Relaxed crystal structures

TbNiGe2 (Cmcm), relaxed in PBEsol:
{"group": "Cmcm", "cell": {"a": 4.063, "b": 16.485, "c": 4.125}, "sites": [["Tb", "4c", 0, 0.1079, 0.25], ["Ni", "4c", 0, 0.3208, 0.25], ["Ge", "4c", 0, 0.4584, 0.25], ["Ge", "4c", 0, 0.7491, 0.25]]}
